Relaxed structures from a DFT study of S on Zr's site at the I2 stacking fault on (0001) in Zr (P63/mmc)

They can include metastable forms and reference structures, such as a clean host or a free molecule. Learned potentials proposed many of the starting structures, and made any amorphous part.

A guest at one site (SZr119), relaxed in r2SCAN:
120
Lattice="9.7341 -5.62 0 0 11.24 0 -1.6224 -0.9367 25.819" pbc="T T T"
Zr 6.464 -3.752 2.555
Zr 4.845 -0.953 2.57
Zr 1.592 -0.942 2.567
Zr 8.096 -0.945 2.562
Zr -0.02 1.85 2.567
Zr 3.229 1.864 2.554
Zr 6.464 1.862 2.56
Zr 1.597 4.672 2.57
Zr 4.844 4.667 2.56
Zr 8.103 4.678 2.557
Zr -0.017 7.474 2.555
Zr 3.23 7.484 2.562
Zr 4.83 -2.827 5.144
Zr 8.091 -2.834 5.132
Zr 3.21 -0.011 5.146
Zr 6.457 -0.025 5.143
Zr 1.596 2.785 5.146
Zr 4.838 2.793 5.134
Zr 8.076 2.796 5.119
Zr -0.033 5.596 5.144
Zr 3.207 5.604 5.143
Zr 6.459 5.596 5.119
Zr 1.591 8.424 5.132
Zr -0.034 -0.019 5.193
Zr 6.45 -3.779 7.688
Zr 8.049 -0.992 7.73
Zr 1.578 -0.942 7.715
Zr 4.783 -0.936 7.744
Zr -0.026 1.838 7.715
Zr 6.464 1.849 7.722
Zr 3.222 1.86 7.717
Zr 1.581 4.611 7.744
Zr 4.833 4.674 7.722
Zr 8.058 4.652 7.676
Zr -0.048 7.476 7.688
Zr 3.165 7.467 7.73
Zr 8.071 -2.906 10.265
Zr 4.84 -2.845 10.282
Zr 6.423 -0.044 10.302
Zr 4.775 2.757 10.313
Zr 8.023 2.777 10.276
Zr -0.044 5.614 10.282
Zr 3.173 5.584 10.302
Zr 6.416 5.559 10.276
Zr 1.519 8.442 10.265
Zr 3.115 -0.045 10.359
Zr 1.519 2.72 10.359
S 0.361 0.208 10.8
Zr 8.231 -4.655 12.774
Zr 0.085 9.456 12.774
Zr 3.352 -1.908 12.903
Zr 6.564 -1.864 12.894
Zr 4.9 0.935 12.893
Zr 8.16 1.025 12.859
Zr 6.491 3.748 12.93
Zr 3.26 3.776 12.893
Zr 0.023 3.857 12.903
Zr 1.668 6.616 12.894
Zr 4.967 6.554 12.859
Zr 1.728 0.998 13.031
Zr 6.556 -3.768 15.423
Zr 8.195 4.731 15.403
Zr 0.015 7.562 15.423
Zr 1.658 -0.968 15.461
Zr 4.883 -0.913 15.479
Zr 8.163 -0.883 15.478
Zr -0.009 1.92 15.461
Zr 3.327 1.921 15.514
Zr 6.532 1.868 15.484
Zr 1.65 4.686 15.479
Zr 4.883 4.723 15.484
Zr 3.317 7.511 15.478
Zr 8.134 -4.678 18.04
Zr 6.521 -1.866 18.036
Zr 1.645 0.95 18.045
Zr 6.523 3.766 18.04
Zr 1.644 6.58 18.036
Zr 0.016 9.384 18.04
Zr 3.269 -1.858 18.076
Zr 4.905 0.95 18.079
Zr 8.146 0.951 18.071
Zr 0.026 3.76 18.076
Zr 3.275 3.773 18.079
Zr 4.896 6.579 18.071
Zr 6.505 -3.73 20.626
Zr 1.633 -0.919 20.633
Zr 4.89 -0.937 20.636
Zr 8.114 -0.934 20.638
Zr 0.021 1.874 20.633
Zr 3.245 1.873 20.638
Zr 6.506 1.895 20.636
Zr 1.634 4.704 20.636
Zr 4.894 4.686 20.636
Zr 8.118 4.687 20.628
Zr 0.022 7.499 20.626
Zr 3.248 7.494 20.638
Zr 8.112 -4.681 23.21
Zr 3.246 -1.868 23.217
Zr 6.49 -1.876 23.221
Zr 1.62 0.935 23.222
Zr 4.872 0.936 23.214
Zr 8.115 0.939 23.213
Zr 0.005 3.745 23.217
Zr 6.491 3.747 23.225
Zr 3.247 3.751 23.214
Zr 1.62 6.558 23.221
Zr 4.871 6.558 23.213
Zr 0.002 9.366 23.21
Zr 6.482 -3.756 25.796
Zr 1.615 -0.946 25.8
Zr 4.856 -0.941 25.802
Zr 8.106 -0.94 25.793
Zr -0.012 1.872 25.8
Zr 3.24 1.871 25.79
Zr 6.481 1.864 25.797
Zr 1.613 4.676 25.802
Zr 4.855 4.681 25.797
Zr 8.11 4.682 25.793
Zr -0.012 7.492 25.796
Zr 3.239 7.49 25.793

A guest at one site (SZr119), relaxed in r2SCAN:
120
Lattice="9.7341 -5.62 0 0 11.24 0 -1.6224 -0.9367 25.819" pbc="T T T"
Zr 8.09 -2.792 -0.002
Zr 3.235 0.029 0.003
Zr 6.495 -0.001 0.003
Zr 1.643 2.787 0.003
Zr 3.246 5.626 0.003
Zr 1.627 8.402 -0.002
Zr 4.849 2.8 0.051
Zr 1.585 -0.924 2.506
Zr -0.008 1.835 2.506
Zr 8.11 4.683 2.539
Zr 6.445 -3.745 2.559
Zr 4.859 -0.987 2.558
Zr 8.131 -0.9 2.631
Zr 6.431 1.895 2.619
Zr 4.857 4.622 2.619
Zr 1.575 4.702 2.558
Zr -0.021 7.454 2.559
Zr 3.286 7.492 2.631
Zr 3.309 1.911 2.75
Zr 3.138 -0.112 5.035
Zr 1.472 2.773 5.035
Zr 8.103 -2.882 5.079
Zr -0.067 -0.039 5.14
Zr 6.369 0.043 5.115
Zr 8.069 2.793 5.083
Zr 3.222 5.494 5.115
Zr 6.454 5.592 5.083
Zr 1.556 8.458 5.079
Zr 4.913 -2.765 5.272
Zr 0.062 5.637 5.272
Zr 4.606 2.659 5.898
Zr 6.719 -3.698 7.721
Zr 8.12 -1.033 7.679
Zr 1.724 -0.838 7.721
Zr 4.9 -0.417 7.701
Zr 0.136 1.912 7.721
Zr 6.932 1.854 7.724
Zr 2.089 4.452 7.701
Zr 8.17 4.717 7.727
Zr 5.072 5.076 7.724
Zr 3.165 7.549 7.679
Zr 0.157 7.668 7.721
S 2.942 1.698 7.961
Zr 4.771 2.754 9.686
Zr 4.867 -2.693 10.123
Zr 0.101 5.562 10.123
Zr -0.086 -0.05 10.314
Zr 3.169 0.022 10.346
Zr 6.554 0 10.313
Zr 1.604 2.733 10.346
Zr 3.277 5.676 10.313
Zr 8.136 -2.834 10.355
Zr 8.125 2.778 10.375
Zr 6.468 5.648 10.375
Zr 1.614 8.463 10.355
Zr 4.852 0.987 12.752
Zr 3.281 3.709 12.752
Zr 6.45 3.724 12.771
Zr 8.112 -4.684 12.94
Zr 3.269 -1.885 12.877
Zr 6.464 -1.873 12.864
Zr 1.594 0.921 12.926
Zr 8.15 0.907 12.873
Zr 0.002 3.773 12.877
Zr 1.61 6.534 12.864
Zr 4.86 6.604 12.873
Zr -0.001 9.367 12.94
Zr 4.869 -0.896 15.439
Zr 3.266 1.885 15.438
Zr 6.489 1.877 15.425
Zr 1.658 4.665 15.439
Zr 4.87 4.681 15.425
Zr 6.47 -3.726 15.485
Zr 1.628 -0.936 15.492
Zr 8.108 -0.948 15.475
Zr 0.003 1.878 15.492
Zr 8.074 4.662 15.46
Zr 0.008 7.466 15.485
Zr 3.234 7.496 15.475
Zr 4.862 0.937 18.042
Zr 3.243 3.742 18.042
Zr 6.476 3.739 18.04
Zr 8.105 -4.689 18.062
Zr 3.248 -1.878 18.057
Zr 6.479 -1.873 18.063
Zr 1.624 0.938 18.071
Zr 8.097 0.935 18.058
Zr -0.002 3.752 18.057
Zr 1.617 6.547 18.063
Zr 4.858 6.545 18.058
Zr -0.008 9.363 18.062
Zr 6.478 -3.757 20.642
Zr 1.615 -0.943 20.644
Zr 4.853 -0.935 20.637
Zr 8.109 -0.943 20.643
Zr -0.009 1.87 20.644
Zr 3.241 1.871 20.645
Zr 6.479 1.86 20.631
Zr 1.617 4.67 20.637
Zr 4.85 4.681 20.631
Zr 8.105 4.68 20.631
Zr -0.015 7.489 20.642
Zr 3.238 7.494 20.643
Zr 8.103 -4.679 23.225
Zr 3.235 -1.872 23.232
Zr 6.469 -1.88 23.224
Zr 1.614 0.932 23.244
Zr 4.85 0.931 23.239
Zr 8.099 0.935 23.232
Zr -0.004 3.737 23.232
Zr 3.231 3.735 23.239
Zr 6.469 3.735 23.2
Zr 1.607 6.543 23.224
Zr 4.86 6.546 23.232
Zr 0 9.357 23.225
Zr 8.087 -0.961 25.801
Zr 6.463 1.866 25.8
Zr 4.847 4.664 25.8
Zr 8.076 4.663 25.758
Zr 3.211 7.484 25.801

A guest at one site (SZr119), relaxed in r2SCAN:
120
Lattice="9.7341 -5.62 0 0 11.24 0 -1.6224 -0.9367 25.819" pbc="T T T"
Zr 8.194 -2.78 0.001
Zr 1.69 8.486 0.001
Zr 3.349 0.151 0.195
Zr 1.805 2.824 0.195
S 3.765 2.174 2.03
Zr 6.346 1.766 2.478
Zr 4.703 4.613 2.478
Zr 8.023 4.632 2.54
Zr 6.413 -3.78 2.561
Zr 1.504 -0.964 2.568
Zr 4.843 -1.006 2.612
Zr 8.083 -0.973 2.573
Zr -0.082 1.785 2.568
Zr 1.55 4.698 2.612
Zr -0.067 7.444 2.561
Zr 3.199 7.486 2.573
Zr 8.07 -2.869 5.124
Zr 3.18 -0.051 5.132
Zr -0.067 -0.038 5.148
Zr 1.546 2.779 5.132
Zr 4.787 2.764 5.102
Zr 8.01 2.752 5.103
Zr 6.388 5.561 5.103
Zr 1.55 8.423 5.124
Zr 4.826 -2.825 5.15
Zr 6.449 -0.029 5.152
Zr -0.033 5.592 5.15
Zr 3.2 5.6 5.152
Zr 3.181 1.836 7.647
Zr 6.44 -3.798 7.706
Zr 1.585 -0.964 7.724
Zr 4.794 -0.951 7.729
Zr 8.04 -0.977 7.715
Zr -0.042 1.855 7.724
Zr 6.421 1.852 7.695
Zr 1.574 4.627 7.729
Zr 4.815 4.634 7.695
Zr 8.054 4.65 7.707
Zr -0.069 7.476 7.706
Zr 3.174 7.452 7.715
Zr 4.826 -2.84 10.293
Zr 8.065 -2.827 10.3
Zr -0.038 -0.022 10.309
Zr 3.203 -0.015 10.302
Zr 6.449 -0.017 10.311
Zr 1.589 2.782 10.302
Zr 4.82 2.783 10.29
Zr 8.076 2.791 10.296
Zr -0.046 5.6 10.293
Zr 3.209 5.593 10.311
Zr 6.456 5.599 10.296
Zr 1.585 8.398 10.3
Zr 8.103 -4.685 12.896
Zr 3.236 -1.877 12.892
Zr 6.478 -1.879 12.893
Zr 1.611 0.93 12.902
Zr 4.861 0.935 12.896
Zr 8.107 0.934 12.896
Zr -0.008 3.741 12.892
Zr 3.24 3.742 12.896
Zr 6.479 3.741 12.893
Zr 1.612 6.55 12.893
Zr 4.863 6.554 12.896
Zr -0.006 9.36 12.896
Zr 6.503 -3.743 15.487
Zr 1.632 -0.931 15.493
Zr 4.875 -0.933 15.484
Zr 8.122 -0.932 15.481
Zr 0.01 1.879 15.493
Zr 3.251 1.877 15.483
Zr 6.498 1.879 15.487
Zr 1.63 4.688 15.484
Zr 4.876 4.688 15.487
Zr 8.123 4.69 15.479
Zr 0.01 7.503 15.487
Zr 3.254 7.5 15.481
Zr 8.137 -4.685 18.082
Zr 3.257 -1.873 18.081
Zr 6.521 -1.854 18.068
Zr 8.137 0.935 18.076
Zr 1.651 0.953 18.095
Zr 4.874 0.957 18.073
Zr 3.266 3.743 18.073
Zr 0.007 3.757 18.081
Zr 6.529 3.77 18.075
Zr 1.655 6.574 18.068
Zr 4.878 6.579 18.076
Zr 0.011 9.389 18.082
Zr 6.538 -3.731 20.631
Zr 4.898 -0.938 20.62
Zr 6.538 1.899 20.631
Zr 1.636 4.711 20.62
Zr 4.914 4.713 20.631
Zr 0.038 7.527 20.631
Zr 1.657 -0.914 20.679
Zr 8.149 -0.914 20.676
Zr 0.037 1.892 20.679
Zr 3.263 1.884 20.665
Zr 8.155 4.708 20.682
Zr 3.283 7.514 20.676
Zr 6.531 -1.87 23.214
Zr 4.991 0.92 23.157
Zr 8.191 0.981 23.24
Zr 6.501 3.753 23.242
Zr 3.292 3.862 23.157
Zr 1.646 6.591 23.214
Zr 4.945 6.603 23.24
Zr 8.171 -4.615 23.268
Zr 3.26 -1.792 23.264
Zr 1.602 0.925 23.326
Zr 0.078 3.72 23.264
Zr 0.089 9.384 23.268
Zr 3.432 1.981 25.575
Zr 3.279 -3.674 25.791
Zr -1.576 -0.91 25.767
Zr 4.972 -0.934 25.769
Zr 6.539 1.854 25.799
Zr -1.542 4.677 25.791
Zr 4.875 4.736 25.799
Zr 1.677 4.773 25.769

A guest at one site (SZr119), relaxed in r2SCAN:
120
Lattice="9.7341 -5.62 0 0 11.24 0 -1.6224 -0.9367 25.819" pbc="T T T"
Zr 8.28 2.882 0.056
Zr 6.636 5.73 0.056
S 9.203 5.313 0.522
Zr 1.435 -0.954 2.328
Zr -0.109 1.72 2.328
Zr 4.783 -0.972 2.532
Zr 1.55 4.628 2.532
Zr 6.382 -3.754 2.586
Zr 8.074 -1.007 2.567
Zr 3.194 1.844 2.587
Zr 6.476 1.817 2.554
Zr 4.812 4.7 2.554
Zr -0.06 7.404 2.586
Zr 3.165 7.496 2.567
Zr 7.912 4.568 2.785
Zr 0.017 0.01 5.015
Zr 8.092 -2.895 5.084
Zr 4.822 -2.815 5.138
Zr 3.18 -0.071 5.079
Zr 6.405 -0.05 5.112
Zr 1.528 2.79 5.079
Zr 4.849 2.8 5.109
Zr -0.027 5.584 5.138
Zr 3.159 5.572 5.112
Zr 1.539 8.456 5.084
Zr 8.059 2.689 5.199
Zr 6.358 5.635 5.199
Zr 6.453 -3.744 7.737
Zr 1.582 -0.96 7.674
Zr 4.815 -0.956 7.728
Zr 8.069 -0.957 7.689
Zr 3.196 1.845 7.683
Zr 6.433 1.84 7.727
Zr -0.041 1.85 7.674
Zr 1.579 4.648 7.728
Zr 4.81 4.651 7.727
Zr 8.089 4.67 7.697
Zr -0.016 7.46 7.737
Zr 3.206 7.467 7.689
Zr 4.841 -2.83 10.309
Zr 8.099 -2.82 10.292
Zr -0.026 -0.015 10.271
Zr 3.221 -0.011 10.289
Zr 6.472 -0.02 10.298
Zr 1.601 2.794 10.289
Zr 4.832 2.79 10.301
Zr 8.084 2.804 10.299
Zr -0.031 5.607 10.309
Zr 3.218 5.615 10.298
Zr 6.47 5.599 10.299
Zr 1.608 8.424 10.292
Zr 8.119 -4.682 12.886
Zr 3.251 -1.869 12.892
Zr 6.5 -1.871 12.89
Zr 1.625 0.938 12.877
Zr 4.873 0.937 12.892
Zr 8.116 0.945 12.892
Zr 0.007 3.75 12.892
Zr 6.493 3.749 12.893
Zr 3.248 3.752 12.892
Zr 1.63 6.564 12.89
Zr 4.876 6.557 12.892
Zr 0.005 9.372 12.886
Zr 6.516 -3.73 15.48
Zr 1.646 -0.918 15.476
Zr 4.896 -0.923 15.486
Zr 8.135 -0.923 15.476
Zr 0.028 1.885 15.476
Zr 3.265 1.885 15.472
Zr 6.51 1.889 15.484
Zr 1.648 4.701 15.486
Zr 4.891 4.694 15.484
Zr 8.133 4.696 15.478
Zr 0.027 7.508 15.48
Zr 3.269 7.507 15.476
Zr 8.15 -4.677 18.073
Zr 3.282 -1.858 18.069
Zr 6.53 -1.849 18.075
Zr 1.666 0.962 18.067
Zr 4.898 0.964 18.075
Zr 8.144 0.953 18.066
Zr 0.032 3.771 18.069
Zr 3.284 3.759 18.075
Zr 6.539 3.775 18.084
Zr 1.664 6.58 18.075
Zr 4.898 6.577 18.066
Zr 0.024 9.397 18.073
Zr 6.551 -3.732 20.631
Zr 1.662 -0.917 20.636
Zr 4.911 -0.893 20.646
Zr 8.172 -0.905 20.646
Zr 0.037 1.898 20.636
Zr 1.682 4.7 20.646
Zr 0.043 7.54 20.631
Zr 3.303 7.53 20.646
Zr 3.298 1.904 20.657
Zr 6.536 1.917 20.66
Zr 4.928 4.702 20.66
Zr 8.168 4.716 20.715
Zr 8.17 -4.634 23.219
Zr 6.526 -1.859 23.2
Zr 3.285 -1.816 23.224
Zr 1.684 0.972 23.207
Zr 4.965 0.99 23.243
Zr 8.153 0.96 23.2
Zr 0.069 3.753 23.224
Zr 3.339 3.805 23.243
Zr 6.557 3.786 23.238
Zr 1.653 6.581 23.2
Zr 4.908 6.581 23.2
Zr 0.071 9.392 23.219
Zr 6.508 -3.668 25.745
Zr 0.078 7.47 25.745
Zr 3.275 -3.712 25.78
Zr 1.704 -0.85 25.788
Zr 4.942 -0.902 25.792
Zr 0.116 1.901 25.788
Zr 3.335 1.925 25.813
Zr -1.577 4.692 25.78
Zr 1.69 4.731 25.792

A guest at one site (SZr119), relaxed in r2SCAN:
120
Lattice="9.7341 -5.62 0 0 11.24 0 -1.6224 -0.9367 25.819" pbc="T T T"
Zr 8.144 2.826 -0.002
Zr 6.522 5.635 -0.002
Zr 8.177 -0.902 2.549
Zr 3.318 1.913 2.521
Zr 3.31 7.528 2.549
Zr 6.538 -3.736 2.579
Zr 1.659 -0.898 2.565
Zr 4.94 -0.921 2.569
Zr 0.055 1.882 2.565
Zr 6.563 1.912 2.56
Zr 1.675 4.734 2.569
Zr 4.939 4.723 2.56
Zr 8.161 4.709 2.616
Zr 0.036 7.526 2.579
Zr 8.168 -2.713 5.116
Zr 3.334 0.062 5.081
Zr 6.601 0.079 5.142
Zr 1.724 2.852 5.081
Zr 4.979 2.872 5.104
Zr 3.371 5.673 5.142
Zr 1.738 8.426 5.116
Zr 4.945 -2.792 5.165
Zr 0.033 0.016 5.226
Zr 8.205 2.916 5.226
Zr 6.631 5.643 5.226
Zr 0.057 5.674 5.165
Zr 1.803 -0.871 7.602
Zr 0.15 1.992 7.602
Zr 3.467 1.998 7.621
Zr 5.005 -0.859 7.659
Zr 6.619 1.958 7.748
Zr 5.008 4.749 7.748
Zr 1.761 4.76 7.659
Zr 6.663 -3.715 7.764
Zr 8.206 -0.929 7.764
Zr 0.116 7.623 7.764
Zr 3.301 7.566 7.764
Zr 8.44 4.87 8.219
S 0.672 0.385 9.799
Zr 3.376 0.059 10.185
Zr 1.742 2.89 10.185
Zr 8.333 -3.244 10.305
Zr 4.893 -2.781 10.283
Zr 6.607 -0.172 10.316
Zr 4.893 2.822 10.306
Zr 0.04 5.623 10.283
Zr 3.157 5.804 10.316
Zr 1.36 8.834 10.305
Zr 8.013 2.616 10.391
Zr 6.274 5.627 10.391
Zr 1.377 0.792 12.556
Zr 3.134 -1.925 12.83
Zr 4.735 0.855 12.82
Zr -0.097 3.672 12.83
Zr 3.111 3.668 12.82
Zr 6.404 -1.969 12.851
Zr 1.499 6.526 12.851
Zr 7.941 -4.737 13.013
Zr 7.986 0.856 12.959
Zr 6.331 3.652 12.994
Zr 4.737 6.483 12.959
Zr -0.129 9.241 13.013
Zr 4.793 -1 15.446
Zr 1.551 -0.943 15.413
Zr -0.038 1.809 15.413
Zr 3.102 1.788 15.353
Zr 1.533 4.646 15.446
Zr 6.386 -3.8 15.504
Zr 8.035 -1.051 15.463
Zr 6.37 1.796 15.487
Zr 4.743 4.614 15.487
Zr 8.004 4.618 15.502
Zr -0.096 7.426 15.504
Zr 3.11 7.479 15.463
Zr 3.178 -1.912 18.044
Zr 1.563 0.899 18.02
Zr 4.781 0.903 18.037
Zr -0.064 3.703 18.044
Zr 3.175 3.684 18.037
Zr 8.059 -4.718 18.068
Zr 6.424 -1.905 18.064
Zr 8.038 0.882 18.065
Zr 6.43 3.709 18.084
Zr 1.565 6.512 18.064
Zr 4.786 6.515 18.065
Zr -0.054 9.333 18.068
Zr 6.457 -3.769 20.635
Zr 1.593 -0.954 20.623
Zr 4.837 -0.953 20.629
Zr 8.085 -0.961 20.638
Zr 6.455 1.85 20.635
Zr -0.027 1.852 20.623
Zr 3.214 1.852 20.618
Zr 1.596 4.66 20.629
Zr 4.832 4.661 20.635
Zr 8.081 4.662 20.65
Zr -0.033 7.472 20.635
Zr 3.212 7.477 20.638
Zr 8.111 -4.685 23.22
Zr 3.245 -1.874 23.217
Zr 6.485 -1.88 23.22
Zr 1.619 0.932 23.21
Zr 4.868 0.931 23.212
Zr 8.108 0.937 23.22
Zr 0.002 3.742 23.217
Zr 3.243 3.745 23.212
Zr 6.483 3.74 23.233
Zr 4.868 6.548 23.22
Zr 1.617 6.551 23.22
Zr 0.001 9.362 23.22
Zr 3.284 -3.731 25.8
Zr 6.518 -3.739 25.801
Zr -1.592 -0.923 25.811
Zr 1.652 -0.929 25.795
Zr 4.893 -0.918 25.802
Zr 0.024 1.891 25.795
Zr 3.285 1.893 25.783
Zr -1.586 4.705 25.8
Zr 1.654 4.692 25.802
Zr 0.024 7.509 25.801

A guest at one site (SZr119), relaxed in r2SCAN:
120
Lattice="9.7341 -5.62 0 0 11.24 0 -1.6224 -0.9367 25.819" pbc="T T T"
Zr 3.246 0.036 0.002
Zr 1.632 2.805 0.049
Zr 4.838 2.795 0.003
Zr 3.238 5.631 0
Zr 9.722 5.624 0.005
Zr 4.896 -0.918 2.508
Zr 8.107 -0.932 2.536
Zr 6.492 1.84 2.506
Zr 6.504 -3.78 2.558
Zr 1.626 -0.981 2.56
Zr 0.051 1.901 2.619
Zr 1.629 4.627 2.619
Zr 4.906 4.708 2.557
Zr 8.086 4.722 2.626
Zr 0.038 7.502 2.559
Zr 3.199 7.495 2.626
Zr 3.174 1.912 2.745
Zr 3.343 -0.101 5.044
Zr 5.005 2.778 5.037
Zr 4.92 -2.779 5.08
Zr 8.14 -2.82 5.084
Zr 0.104 0.045 5.115
Zr 6.549 -0.036 5.139
Zr 8.112 2.744 5.08
Zr 3.255 5.503 5.116
Zr 0.022 5.598 5.084
Zr 6.42 5.638 5.268
Zr 1.57 8.479 5.269
Zr 1.868 2.664 5.89
Zr 6.324 -3.579 7.721
Zr 8.046 -0.905 7.727
Zr 4.764 -0.845 7.724
Zr 1.583 -0.422 7.7
Zr -0.451 1.853 7.72
Zr 6.345 1.904 7.721
Zr 4.395 4.45 7.699
Zr 8.09 4.586 7.679
Zr 1.409 5.073 7.723
Zr -0.234 7.543 7.721
Zr 3.313 7.55 7.68
S 3.536 1.694 7.945
Zr 1.707 2.752 9.684
Zr 6.377 5.565 10.123
Zr 1.609 8.548 10.124
Zr -0.077 0 10.309
Zr 3.311 0.023 10.341
Zr 6.561 -0.047 10.318
Zr 4.87 2.736 10.34
Zr 3.199 5.673 10.312
Zr 4.858 -2.779 10.356
Zr 8.086 -2.84 10.371
Zr 8.072 2.787 10.355
Zr 0.006 5.652 10.375
Zr 1.641 0.988 12.747
Zr 0.047 3.723 12.764
Zr 3.212 3.713 12.758
Zr 8.078 -4.713 12.872
Zr 3.225 -1.881 12.88
Zr 6.5 -1.87 12.937
Zr 4.898 0.925 12.925
Zr 8.118 0.936 12.945
Zr 6.49 3.775 12.874
Zr 4.885 6.54 12.864
Zr 1.637 6.607 12.87
Zr 0.028 9.367 12.861
Zr 1.621 -0.888 15.437
Zr 0.004 1.88 15.425
Zr 3.221 1.888 15.435
Zr 1.62 4.69 15.425
Zr 4.836 4.667 15.438
Zr 6.484 -3.768 15.483
Zr 8.147 -0.956 15.463
Zr 4.867 -0.935 15.488
Zr 6.488 1.888 15.491
Zr 8.114 4.676 15.473
Zr 0.026 7.518 15.484
Zr 3.255 7.498 15.475
Zr 1.621 0.94 18.045
Zr 0.015 3.738 18.04
Zr 3.247 3.75 18.038
Zr 8.128 -4.679 18.057
Zr 3.238 -1.871 18.055
Zr 6.494 -1.873 18.064
Zr 4.865 0.94 18.064
Zr 8.12 0.936 18.063
Zr 6.487 3.757 18.061
Zr 1.626 6.548 18.061
Zr 4.872 6.55 18.059
Zr 0.01 9.368 18.057
Zr 6.495 -3.754 20.638
Zr 1.625 -0.931 20.639
Zr 4.865 -0.933 20.636
Zr 8.124 -0.935 20.631
Zr 0.001 1.875 20.644
Zr 3.247 1.876 20.636
Zr 6.493 1.871 20.641
Zr 1.626 4.68 20.634
Zr 4.862 4.683 20.639
Zr 8.119 4.688 20.638
Zr 0.001 7.499 20.644
Zr 3.25 7.498 20.64
Zr 8.125 -4.687 23.242
Zr 3.239 -1.879 23.223
Zr 6.506 -1.88 23.206
Zr 1.628 0.936 23.24
Zr 4.869 0.947 23.225
Zr 8.113 0.93 23.231
Zr 0.009 3.738 23.238
Zr 3.246 3.741 23.227
Zr 6.506 3.746 23.223
Zr 1.632 6.546 23.224
Zr 4.873 6.559 23.231
Zr 0.006 9.372 23.23
Zr 6.509 -3.75 25.801
Zr 4.894 -0.95 25.76
Zr 6.504 1.897 25.816
Zr -1.607 4.672 25.801
Zr 4.884 4.666 25.8
Zr 0.026 7.492 25.801
Zr 3.234 7.474 25.815

A guest at one site (SZr119), relaxed in r2SCAN:
120
Lattice="9.7341 -5.62 0 0 11.24 0 -1.6224 -0.9367 25.819" pbc="T T T"
Zr 8.159 2.785 0.001
Zr 8.212 -2.854 0.063
Zr 3.287 -0.001 0.105
Zr 6.486 -3.863 2.545
Zr 5.01 -1.061 2.527
Zr 6.441 1.746 2.528
Zr 4.829 4.57 2.49
Zr 8.065 4.693 2.528
Zr 0.036 7.435 2.547
Zr 3.276 7.463 2.535
Zr 1.547 10.1 2.515
Zr 8.162 -0.931 2.567
Zr 0.303 1.74 2.639
Zr 1.637 4.691 2.619
S 2.826 2.494 3.254
Zr 3.121 0.281 4.642
Zr 8.055 -2.837 5.05
Zr 4.781 -2.743 5.094
Zr -0.057 0.032 5.098
Zr 4.832 2.85 5.067
Zr 8.062 2.845 5.053
Zr -0.037 5.695 5.14
Zr 6.416 0.054 5.194
Zr 6.385 5.628 5.167
Zr 3.201 5.754 5.151
Zr 1.609 8.476 5.2
Zr 1.421 2.943 5.46
Zr 4.692 -0.957 7.629
Zr 1.593 -0.75 7.637
Zr 3.351 1.8 7.598
Zr 6.404 -3.607 7.699
Zr 8.17 -0.987 7.683
Zr 6.47 2.006 7.705
Zr 4.712 4.638 7.714
Zr 8.127 4.656 7.691
Zr -0.142 7.526 7.715
Zr 3.291 7.503 7.748
Zr -0.237 1.813 7.768
Zr 1.588 4.914 7.783
Zr 6.431 0.025 10.183
Zr 1.606 2.828 10.157
Zr 6.451 5.666 10.193
Zr 1.575 8.476 10.208
Zr 8.067 -2.766 10.348
Zr -0.044 0.013 10.342
Zr 3.198 0.026 10.266
Zr 4.811 2.846 10.313
Zr 8.052 2.84 10.349
Zr -0.057 5.671 10.34
Zr 4.84 -2.764 10.357
Zr 3.209 5.665 10.373
Zr 8.076 -4.667 12.884
Zr 3.208 -1.838 12.869
Zr 6.486 -1.818 12.898
Zr 4.869 0.949 12.854
Zr 1.615 0.991 12.854
Zr 8.076 0.954 12.886
Zr 0.021 3.764 12.864
Zr 3.209 3.76 12.879
Zr 6.463 3.797 12.881
Zr 1.607 6.615 12.895
Zr 4.881 6.586 12.894
Zr 0 9.384 12.886
Zr 6.5 -3.728 15.487
Zr 1.626 -0.912 15.471
Zr 4.864 -0.915 15.467
Zr 8.134 -0.921 15.476
Zr 0.006 1.892 15.468
Zr 3.255 1.886 15.466
Zr 6.487 1.889 15.469
Zr 1.626 4.702 15.476
Zr 4.862 4.703 15.474
Zr 8.119 4.702 15.475
Zr -0.005 7.516 15.481
Zr 3.257 7.519 15.475
Zr 8.137 -4.677 18.07
Zr 3.263 -1.864 18.064
Zr 6.506 -1.854 18.06
Zr 4.881 0.945 18.059
Zr 8.135 0.944 18.066
Zr 1.641 0.952 18.06
Zr 0.011 3.75 18.062
Zr 3.269 3.752 18.06
Zr 6.511 3.766 18.056
Zr 1.642 6.576 18.057
Zr 4.881 6.567 18.071
Zr 0.014 9.378 18.071
Zr 6.529 -3.739 20.64
Zr 1.652 -0.925 20.647
Zr 4.903 -0.945 20.637
Zr 8.132 -0.94 20.648
Zr 0.045 1.863 20.65
Zr 3.26 1.861 20.643
Zr 6.522 1.887 20.624
Zr 1.651 4.694 20.614
Zr 4.91 4.684 20.642
Zr 0.039 7.497 20.645
Zr 3.276 7.494 20.645
Zr 8.141 4.682 20.652
Zr 8.154 -4.662 23.248
Zr 3.252 -1.851 23.23
Zr 6.52 -1.911 23.237
Zr 4.934 0.94 23.189
Zr 8.141 0.938 23.213
Zr 0.057 3.732 23.213
Zr 3.273 3.742 23.181
Zr 6.537 3.724 23.229
Zr 1.673 6.533 23.212
Zr 4.944 6.569 23.228
Zr 0.072 9.379 23.239
Zr 1.66 0.899 23.304
Zr 3.348 1.876 25.713
Zr 3.311 -3.735 25.76
Zr -1.565 -0.924 25.779
Zr 4.922 -0.941 25.767
Zr 0.08 1.905 25.791
Zr -1.548 4.671 25.772
Zr 1.665 4.681 25.777
Zr 4.875 4.678 25.766
Zr 0.044 7.483 25.762
